Relaxed structures: Pnma SrZrO3(001) on Fd-3m ZnRh2O4(110)

1 cell of SrZrO3(001) on 1 of ZnRh2O4(110), with [100] along [1-10]; the film is strained by +3.7% and +3.2% in the plane and −2.6% along its normal. The learned potential PET-MAD placed the film on the substrate, for up to three pairs of terminations. DFT then relaxed up to 6 Å on each side of the interface, with the rest of the substrate held and the rest of the film rigid, and the same atoms of each slab alone.

The interface (106 O, 32 Rh, 14 Sr, 16 Zn and 14 Zr atoms), relaxed in r2SCAN+rVV10:
182
Lattice="6.0143 0 0 0 8.5055 0 0 0 57.6" pbc="T T F"
O 6.001 5.27 7.126
Rh 0 3.436 7.289
O 0.004 1.305 7.422
Zn 0.004 6.482 8.59
Rh 1.523 1.046 8.685
Rh 4.495 1.043 8.685
O 1.389 3.115 8.68
O 4.625 3.114 8.681
O 1.591 7.599 8.778
O 4.428 7.6 8.779
Zn 3.007 4.084 9.004
O 3.01 0.962 10.093
O 6.012 1.179 10.105
Rh 0.001 3.191 10.212
Rh 3.009 7.446 10.156
O 6.014 5.229 10.326
O 3.007 5.417 10.326
Zn 3.01 2.094 11.716
O 1.388 3.271 11.692
O 4.628 3.273 11.693
Rh 1.497 5.324 11.706
Rh 4.517 5.325 11.707
O 1.62 7.358 11.705
O 4.393 7.358 11.708
Zn 0 8.476 11.694
O 0 5.234 13.088
O 3.007 5.398 13.088
Rh 0 3.19 13.204
Rh 3.007 7.442 13.204
O 3.007 0.981 13.32
O 0 1.145 13.32
Rh 1.504 1.063 14.707
Rh 4.511 1.063 14.707
O 1.388 3.107 14.707
O 4.627 3.107 14.707
Zn 3.007 4.253 14.707
Zn 0 6.379 14.707
O 1.62 7.524 14.708
O 4.395 7.524 14.708
O 3.007 0.981 16.095
O 0 1.145 16.095
Rh 0 3.19 16.211
Rh 3.007 7.442 16.211
O 0 5.234 16.327
O 3.007 5.398 16.327
Zn 0 0 17.715
Zn 3.007 2.126 17.715
O 1.388 3.272 17.715
O 4.627 3.272 17.715
Rh 1.504 5.316 17.715
Rh 4.511 5.316 17.715
O 1.62 7.36 17.715
O 4.395 7.36 17.715
O 0 5.234 19.102
O 3.007 5.398 19.102
Rh 0 3.19 19.218
Rh 3.007 7.442 19.218
O 3.007 0.981 19.334
O 0 1.145 19.334
Rh 1.504 1.063 20.722
Rh 4.511 1.063 20.722
O 1.388 3.107 20.722
O 4.627 3.107 20.722
Zn 3.007 4.253 20.722
Zn 0 6.379 20.722
O 1.62 7.524 20.722
O 4.395 7.524 20.722
O 3.007 0.981 22.109
O 0 1.145 22.109
Rh 0 3.19 22.225
Rh 3.007 7.442 22.225
O 0 5.234 22.341
O 3.007 5.398 22.341
Zn 0 0 23.729
Zn 3.007 2.126 23.729
O 1.388 3.272 23.729
O 4.627 3.272 23.729
Rh 1.504 5.316 23.729
Rh 4.511 5.316 23.729
O 1.62 7.36 23.729
O 4.395 7.36 23.729
O 0 5.234 25.116
O 3.007 5.398 25.116
Rh 0 3.19 25.233
Rh 3.007 7.442 25.233
O 3.007 0.981 25.349
O 0 1.145 25.349
Rh 1.5 1.065 26.724
Rh 4.516 1.065 26.723
O 1.382 3.109 26.744
O 4.623 3.103 26.73
Zn 3.011 4.242 26.749
Zn 0.001 6.369 26.74
O 1.621 7.514 26.729
O 4.405 7.52 26.726
O 3.005 0.967 28.066
O 0.004 1.166 28.115
Rh 3.023 7.447 28.218
Rh 6.008 3.206 28.282
O 0.01 5.24 28.389
O 3.052 5.409 28.38
Zn 2.959 2.284 29.509
O 1.386 3.349 29.705
O 4.59 3.343 29.724
O 1.665 7.38 29.69
O 4.441 7.443 29.7
Zn 0.001 0.16 29.784
Rh 1.511 5.331 29.75
Rh 4.564 5.359 29.777
O 3.09 1.161 31.112
O 3.037 5.517 31.104
Rh 2.982 7.634 31.154
O 0.07 5.323 31.286
O 0.093 0.865 31.547
Sr 4.934 2.93 32.126
Zr 1.762 1.067 32.715
O 1.68 7.401 32.695
Zr 1.731 5.186 32.75
O 1.626 3.15 33.009
Sr 5.223 7.378 32.955
O 3.53 0.705 33.845
O 3.432 5.475 33.866
O 0.441 5.535 34.295
O 0.503 0.779 34.396
O 4.878 3.124 35.169
Sr 2.028 7.407 35.419
Zr 4.743 1.037 35.487
Zr 4.711 5.188 35.496
Sr 1.465 3.096 35.607
O 4.637 7.358 35.797
O 2.997 1.295 36.671
O 3.001 4.928 36.677
O 6.01 1.303 37.143
O 6.009 4.932 37.143
O 1.612 7.37 37.95
Sr 4.505 3.117 38.249
Zr 1.731 0.991 38.316
Zr 1.731 5.245 38.316
Sr 4.972 7.37 38.383
O 1.85 3.117 38.68
O 3.466 0.678 39.488
O 3.468 5.556 39.488
O 0.459 0.679 39.959
O 0.46 5.555 39.96
O 4.859 3.117 40.767
Zr 4.737 0.991 41.132
Zr 4.738 5.245 41.133
Sr 1.964 7.37 41.065
Sr 1.498 3.118 41.198
O 4.617 7.37 41.497
O 3.002 1.303 42.303
O 3.001 4.931 42.305
O 6.01 1.303 42.775
O 6.009 4.932 42.776
O 1.612 7.37 43.583
Zr 1.731 0.991 43.948
Sr 4.505 3.117 43.882
Zr 1.731 5.245 43.948
Sr 4.972 7.37 44.015
O 1.85 3.117 44.313
O 3.466 0.678 45.12
O 3.468 5.556 45.12
O 0.459 0.679 45.591
O 0.46 5.555 45.593
O 4.882 3.117 46.478
Sr 1.989 7.371 46.674
Zr 4.779 0.974 46.792
Sr 1.491 3.116 46.806
Zr 4.78 5.263 46.793
O 4.576 7.37 47.109
O 2.854 1.192 47.752
O 2.853 5.039 47.752
O 5.88 1.136 48.513
O 5.881 5.099 48.513
O 1.562 7.371 49.415
Zr 1.955 1.015 49.488
Zr 1.955 5.22 49.487
Sr 4.875 7.373 49.619
O 1.577 3.118 49.693
Sr 4.782 3.122 49.714
O 3.603 0.941 50.465
O 3.602 5.293 50.465

The strained slab of Pnma SrZrO3(001) alone (42 O, 14 Sr and 14 Zr atoms), relaxed in r2SCAN+rVV10:
70
Lattice="6.0143 0 0 0 8.5055 0 0 0 32" pbc="T T F"
O 5.942 1.038 6.661
O 5.942 5.2 6.661
O 1.957 7.372 7.446
Sr 4.734 7.371 7.403
Sr 4.656 3.118 7.516
Zr 1.564 0.967 7.655
O 1.936 3.119 7.74
Zr 1.565 5.271 7.655
O 3.647 0.858 8.612
O 3.647 5.38 8.612
O 0.66 0.784 9.384
O 0.66 5.454 9.384
O 4.949 3.119 10.021
Zr 4.747 1.008 10.341
Zr 4.747 5.229 10.341
Sr 2.026 7.372 10.333
Sr 1.526 3.119 10.459
O 4.644 7.372 10.645
O 3.053 1.284 11.535
O 3.053 4.953 11.535
O 0.027 1.304 12.014
O 0.026 4.933 12.014
O 1.644 7.371 12.822
Sr 4.537 3.119 13.121
Zr 1.763 0.992 13.187
Zr 1.763 5.247 13.187
Sr 5.004 7.371 13.254
O 1.882 3.118 13.551
O 3.498 0.68 14.359
O 3.5 5.557 14.359
O 0.491 0.68 14.83
O 0.493 5.556 14.831
O 4.891 3.119 15.639
Sr 1.996 7.371 15.936
Zr 4.769 0.993 16.003
Zr 4.77 5.246 16.004
Sr 1.53 3.119 16.07
O 4.649 7.371 16.368
O 3.034 1.304 17.175
O 3.033 4.932 17.176
O 0.027 1.304 17.646
O 0.026 4.933 17.647
O 1.644 7.371 18.454
Zr 1.763 0.992 18.82
Sr 4.537 3.119 18.753
Zr 1.763 5.247 18.82
Sr 5.004 7.371 18.886
O 1.882 3.118 19.184
O 3.498 0.68 19.992
O 3.5 5.557 19.991
O 0.491 0.68 20.462
O 0.493 5.556 20.464
O 4.914 3.119 21.349
Sr 2.021 7.372 21.545
Zr 4.812 0.975 21.663
Sr 1.523 3.118 21.677
Zr 4.812 5.265 21.664
O 4.608 7.372 21.98
O 2.886 1.193 22.624
O 2.885 5.041 22.624
O 5.912 1.137 23.384
O 5.913 5.101 23.384
O 1.594 7.372 24.286
Zr 1.988 1.016 24.359
Zr 1.987 5.221 24.358
Sr 4.907 7.374 24.49
O 1.609 3.119 24.564
Sr 4.815 3.123 24.585
O 3.635 0.942 25.336
O 3.634 5.295 25.336

The interface (106 O, 32 Rh, 14 Sr, 16 Zn and 14 Zr atoms), relaxed in r2SCAN+rVV10:
182
Lattice="6.0143 0 0 0 8.5055 0 0 0 57.6" pbc="T T F"
O 6.001 5.27 7.007
Rh 0 3.436 7.17
O 0.004 1.305 7.303
Zn 0.004 6.482 8.471
Rh 1.523 1.046 8.565
Rh 4.495 1.043 8.565
O 1.389 3.115 8.561
O 4.625 3.114 8.561
O 1.591 7.599 8.658
O 4.428 7.6 8.659
Zn 3.007 4.084 8.885
O 3.01 0.962 9.974
O 6.012 1.179 9.986
Rh 3.009 7.446 10.037
Rh 0.001 3.191 10.092
O 6.014 5.229 10.206
O 3.007 5.417 10.207
Zn 3.01 2.094 11.596
O 1.388 3.271 11.573
O 4.628 3.273 11.573
Rh 1.497 5.324 11.587
Rh 4.517 5.325 11.587
O 1.62 7.358 11.586
O 4.393 7.358 11.588
Zn 0 8.476 11.575
O 0 5.234 12.969
O 3.007 5.398 12.969
Rh 0 3.19 13.085
Rh 3.007 7.442 13.085
O 3.007 0.981 13.201
O 0 1.145 13.201
Rh 1.504 1.063 14.588
Rh 4.511 1.063 14.588
O 1.388 3.107 14.588
O 4.627 3.107 14.588
Zn 3.007 4.253 14.588
Zn 0 6.379 14.588
O 1.62 7.524 14.588
O 4.395 7.524 14.588
O 3.007 0.981 15.976
O 0 1.145 15.976
Rh 0 3.19 16.092
Rh 3.007 7.442 16.092
O 0 5.234 16.208
O 3.007 5.398 16.208
Zn 0 0 17.595
Zn 3.007 2.126 17.595
O 1.388 3.272 17.595
O 4.627 3.272 17.595
Rh 1.504 5.316 17.595
Rh 4.511 5.316 17.595
O 1.62 7.36 17.595
O 4.395 7.36 17.595
O 0 5.234 18.983
O 3.007 5.398 18.983
Rh 0 3.19 19.099
Rh 3.007 7.442 19.099
O 3.007 0.981 19.215
O 0 1.145 19.215
Rh 1.504 1.063 20.602
Rh 4.511 1.063 20.602
O 1.388 3.107 20.602
O 4.627 3.107 20.602
Zn 3.007 4.253 20.602
Zn 0 6.379 20.602
O 1.62 7.524 20.602
O 4.395 7.524 20.602
O 3.007 0.981 21.99
O 0 1.145 21.99
Rh 0 3.19 22.106
Rh 3.007 7.442 22.106
O 0 5.234 22.222
O 3.007 5.398 22.222
Zn 0 0 23.61
Zn 3.007 2.126 23.61
O 1.388 3.272 23.61
O 4.627 3.272 23.61
Rh 1.504 5.316 23.61
Rh 4.511 5.316 23.61
O 1.62 7.36 23.61
O 4.395 7.36 23.61
O 0 5.234 24.997
O 3.007 5.398 24.997
Rh 0 3.19 25.113
Rh 3.007 7.442 25.113
O 3.007 0.981 25.229
O 0 1.145 25.229
Rh 1.499 1.065 26.604
Rh 4.508 1.066 26.596
O 4.62 3.104 26.605
Zn 3.003 4.21 26.597
Zn 0.003 6.381 26.618
O 1.615 7.521 26.583
O 4.421 7.523 26.601
O 1.358 3.117 26.652
O 3.002 0.948 27.965
O 6 1.185 27.964
Rh 3.017 7.433 28.091
Rh 5.968 3.179 28.188
O 5.966 5.183 28.273
O 3.036 5.356 28.253
O 1.436 7.335 29.271
Zn 5.863 0.099 29.498
O 4.445 7.359 29.509
Zn 2.89 2.133 29.551
Rh 1.478 5.309 29.552
Rh 4.522 5.399 29.64
O 1.324 3.278 29.679
O 4.52 3.267 29.67
O 3.015 0.639 31.034
O 2.959 5.76 30.981
Rh 1.745 7.504 31.179
O 0.292 5.737 31.303
O 0.352 0.528 31.402
Sr 5.239 3.063 31.965
Sr 4.654 7.446 32.373
O 1.704 3.191 32.586
Zr 2 1.162 32.783
Zr 1.955 5.195 32.788
O 2.173 7.46 33.19
O 3.781 4.965 33.643
O 3.819 1.461 33.657
O 0.732 1.243 34.386
O 0.728 5.173 34.373
O 4.968 7.452 35.074
Zr 4.924 1.081 35.397
Zr 4.905 5.312 35.399
Sr 2.146 3.184 35.453
Sr 1.594 7.452 35.57
O 4.809 3.208 35.823
O 3.148 0.828 36.571
O 3.149 5.576 36.569
O 0.149 0.76 37.071
O 0.148 5.637 37.071
O 1.766 3.199 37.879
Zr 1.885 1.072 38.244
Zr 1.885 5.323 38.244
Sr 4.659 7.451 38.178
Sr 5.126 3.198 38.311
O 2.003 7.451 38.608
O 3.62 1.385 39.416
O 3.622 5.012 39.416
O 0.613 1.384 39.887
O 0.614 5.013 39.888
O 5.013 7.451 40.696
Sr 2.118 3.198 40.993
Zr 4.891 1.071 41.06
Zr 4.892 5.324 41.061
Sr 1.652 7.451 41.127
O 4.771 3.199 41.425
O 3.156 0.76 42.232
O 3.155 5.637 42.233
O 0.149 0.76 42.703
O 0.148 5.637 42.704
O 1.766 3.199 43.511
Sr 4.659 7.451 43.81
Zr 1.885 1.072 43.877
Sr 5.126 3.198 43.943
Zr 1.885 5.323 43.877
O 2.003 7.451 44.241
O 3.62 1.385 45.049
O 3.622 5.012 45.048
O 0.613 1.384 45.52
O 0.614 5.013 45.521
O 4.886 7.425 46.344
Zr 4.866 1.078 46.696
Sr 2.094 3.199 46.663
Zr 4.936 5.322 46.709
Sr 1.752 7.461 46.739
O 4.825 3.194 47.034
O 3.017 5.472 47.711
O 0.392 0.583 48.022
O 3.43 0.92 48.182
O 0.028 5.569 48.465
O 1.68 3.18 49.295
Zr 2.1 5.341 49.444
Zr 1.537 0.997 49.534
Sr 5.013 3.264 49.565
Sr 4.747 7.506 49.578
O 2.028 7.45 49.716
O 3.736 5.181 50.43
O 5.944 1.106 50.591

The strained slab of Pnma SrZrO3(001) alone (42 O, 14 Sr and 14 Zr atoms), relaxed in r2SCAN+rVV10:
70
Lattice="6.0143 0 0 0 8.5055 0 0 0 32" pbc="T T F"
O 3.782 1.095 6.503
O 0.018 5.482 6.598
O 1.686 3.196 7.394
Zr 2.16 1.145 7.536
Sr 5.02 3.151 7.459
Sr 4.781 7.453 7.494
Zr 1.653 5.337 7.577
O 2.075 7.453 7.718
O 3.719 5.058 8.579
O 0.163 1.105 8.721
O 3.198 1.429 9.146
O 0.751 5.235 9.319
O 4.892 7.429 10.029
Sr 2.067 3.315 10.298
Zr 4.864 5.345 10.312
Zr 4.892 1.06 10.352
Sr 1.738 7.466 10.369
O 4.91 3.192 10.629
O 3.136 5.543 11.466
O 3.229 0.684 11.636
O 0.154 0.758 11.977
O 0.153 5.635 11.977
O 1.771 3.197 12.785
Sr 4.664 7.449 13.084
Zr 1.89 1.07 13.15
Sr 5.131 3.197 13.217
Zr 1.89 5.322 13.15
O 2.009 7.45 13.514
O 3.625 1.383 14.322
O 3.627 5.011 14.322
O 0.618 1.383 14.793
O 0.62 5.012 14.794
O 5.018 7.449 15.602
Sr 2.123 3.197 15.899
Zr 4.896 1.07 15.967
Zr 4.897 5.322 15.967
Sr 1.657 7.449 16.033
O 4.776 3.197 16.331
O 3.161 0.758 17.138
O 3.16 5.636 17.139
O 0.154 0.758 17.61
O 0.153 5.635 17.61
O 1.771 3.197 18.417
Sr 4.664 7.449 18.716
Zr 1.89 1.07 18.783
Sr 5.131 3.197 18.849
Zr 1.89 5.322 18.783
O 2.009 7.45 19.147
O 3.625 1.383 19.955
O 3.627 5.011 19.954
O 0.618 1.383 20.426
O 0.62 5.012 20.427
O 4.891 7.423 21.25
Zr 4.871 1.076 21.602
Sr 2.1 3.198 21.569
Zr 4.942 5.321 21.615
Sr 1.757 7.459 21.645
O 4.831 3.192 21.94
O 3.022 5.471 22.617
O 0.397 0.582 22.929
O 3.435 0.918 23.088
O 0.033 5.567 23.371
O 1.685 3.179 24.201
Zr 2.105 5.339 24.35
Zr 1.542 0.995 24.44
Sr 5.018 3.263 24.471
Sr 4.752 7.505 24.484
O 2.033 7.448 24.622
O 3.741 5.18 25.336
O 5.949 1.105 25.497

The interface (106 O, 32 Rh, 14 Sr, 16 Zn and 14 Zr atoms), relaxed in r2SCAN+rVV10:
182
Lattice="6.0143 0 0 0 8.5055 0 0 0 57.6" pbc="T T F"
O 1.12 3.341 7.095
O 1.909 7.204 7.187
Rh 1.469 5.368 7.273
Zn 2.135 1.981 7.662
O 5.998 5.281 8.533
O 2.953 5.316 8.556
Rh 5.927 3.287 8.709
Rh 3.035 7.325 8.696
O 3.023 0.884 8.803
O 0.001 1.239 8.845
Rh 1.486 1.058 10.219
Rh 4.524 1.067 10.205
O 1.301 3.102 10.158
O 4.57 3.123 10.242
Zn 2.966 4.286 10.195
Zn 0.025 6.369 10.152
O 1.689 7.536 10.188
O 4.446 7.528 10.234
O 3.019 0.962 11.61
O 5.997 1.158 11.585
Rh 5.993 3.196 11.713
Rh 3.029 7.439 11.709
O 0.002 5.237 11.819
O 3.004 5.393 11.827
Zn 0 0 13.209
Zn 3.007 2.126 13.209
O 1.388 3.272 13.209
O 4.627 3.272 13.209
Rh 1.504 5.316 13.209
Rh 4.511 5.316 13.209
O 1.62 7.36 13.209
O 4.395 7.36 13.209
O 0 5.234 14.596
O 3.007 5.398 14.596
Rh 0 3.19 14.712
Rh 3.007 7.442 14.712
O 3.007 0.981 14.828
O 0 1.145 14.828
Rh 1.504 1.063 16.216
Rh 4.511 1.063 16.216
O 1.388 3.107 16.216
O 4.627 3.107 16.216
Zn 3.007 4.253 16.216
Zn 0 6.379 16.216
O 1.62 7.524 16.216
O 4.395 7.524 16.216
O 3.007 0.981 17.604
O 0 1.145 17.604
Rh 0 3.19 17.72
Rh 3.007 7.442 17.72
O 0 5.234 17.836
O 3.007 5.398 17.836
Zn 0 0 19.223
Zn 3.007 2.126 19.223
O 1.388 3.272 19.223
O 4.627 3.272 19.223
Rh 1.504 5.316 19.223
Rh 4.511 5.316 19.223
O 1.62 7.36 19.223
O 4.395 7.36 19.223
O 0 5.234 20.611
O 3.007 5.398 20.611
Rh 0 3.19 20.727
Rh 3.007 7.442 20.727
O 3.007 0.981 20.843
O 0 1.145 20.843
Rh 1.504 1.063 22.23
Rh 4.511 1.063 22.23
O 1.388 3.107 22.23
O 4.627 3.107 22.23
Zn 3.007 4.253 22.23
Zn 0 6.379 22.23
O 1.62 7.524 22.23
O 4.395 7.524 22.23
O 3.007 0.981 23.618
O 0 1.145 23.618
Rh 0 3.19 23.734
Rh 3.007 7.442 23.734
O 0 5.234 23.85
O 3.007 5.398 23.85
Zn 0 0 25.238
Zn 3.007 2.126 25.238
O 1.388 3.272 25.238
O 4.627 3.272 25.238
Rh 1.504 5.316 25.238
Rh 4.511 5.316 25.238
O 1.62 7.36 25.238
O 4.395 7.36 25.238
O 0.002 5.226 26.591
O 3.004 5.392 26.631
Rh 0.025 3.195 26.738
Rh 2.993 7.436 26.75
O 3.024 0.962 26.837
O 0.019 1.165 26.83
Rh 1.54 1.095 28.212
Rh 4.517 1.088 28.229
O 1.45 3.119 28.219
O 4.703 3.125 28.249
Zn 5.914 6.268 28.179
Zn 3.069 4.272 28.341
O 4.357 7.523 28.266
O 1.539 7.498 28.351
O 3.021 0.962 29.591
O 0.017 1.206 29.556
Rh 0.077 3.225 29.782
O 0.061 5.223 29.815
Rh 3.042 7.43 29.812
O 3.164 5.419 29.895
Zn 0.354 7.965 30.195
O 4.674 7.387 31.025
O 4.58 3.292 31.123
Rh 4.697 5.335 31.171
O 1.276 3.1 31.508
O 1.614 7.562 31.547
Sr 2.935 1.35 32.051
Sr 2.277 5.222 32.511
O 5.949 5.295 32.807
Zr 5.754 3.066 32.871
Zr 5.734 7.458 32.953
O 5.55 1.012 33.109
O 3.876 3.452 33.776
O 3.996 7.038 33.858
O 0.96 3.321 34.478
O 0.956 7.247 34.495
O 2.699 1.025 35.26
Zr 2.793 3.144 35.519
Sr 5.519 5.265 35.52
Zr 2.799 7.444 35.535
Sr 0.089 1.046 35.714
O 2.878 5.283 35.905
O 4.551 2.898 36.688
O 4.538 7.689 36.705
O 1.523 2.846 37.193
O 1.522 7.723 37.192
O 5.919 5.284 38
Sr 3.026 1.032 38.299
Zr 5.801 3.16 38.365
Sr 2.559 5.285 38.432
Zr 5.801 7.411 38.365
O 5.682 1.032 38.73
O 4.064 3.47 39.537
O 4.065 7.098 39.538
O 1.057 3.469 40.01
O 1.058 7.099 40.008
O 2.673 1.032 40.817
Sr 5.568 5.284 41.114
Sr 0.019 1.032 41.248
Zr 2.794 3.159 41.182
Zr 2.794 7.411 41.182
O 2.914 5.284 41.547
O 4.53 2.845 42.354
O 4.529 7.723 42.353
O 1.523 2.846 42.825
O 1.522 7.723 42.825
O 5.919 5.284 43.633
Sr 3.026 1.032 43.932
Zr 5.801 3.16 43.998
Zr 5.801 7.411 43.998
Sr 2.559 5.285 44.065
O 5.682 1.032 44.362
O 4.064 3.47 45.17
O 4.065 7.098 45.17
O 1.057 3.469 45.642
O 1.058 7.099 45.641
O 2.65 1.032 46.528
Sr 5.543 5.286 46.724
Zr 2.752 3.178 46.842
Zr 2.752 7.394 46.842
Sr 0.026 1.031 46.856
O 2.955 5.285 47.159
O 4.678 2.954 47.802
O 4.678 7.612 47.802
O 1.651 3.014 48.563
O 1.651 7.556 48.562
Zr 5.576 3.134 49.537
O 5.97 5.285 49.465
Zr 5.576 7.435 49.537
O 5.955 1.032 49.742
Sr 2.656 5.287 49.669
Sr 2.749 1.036 49.764
O 3.93 3.208 50.515
O 3.928 7.361 50.515
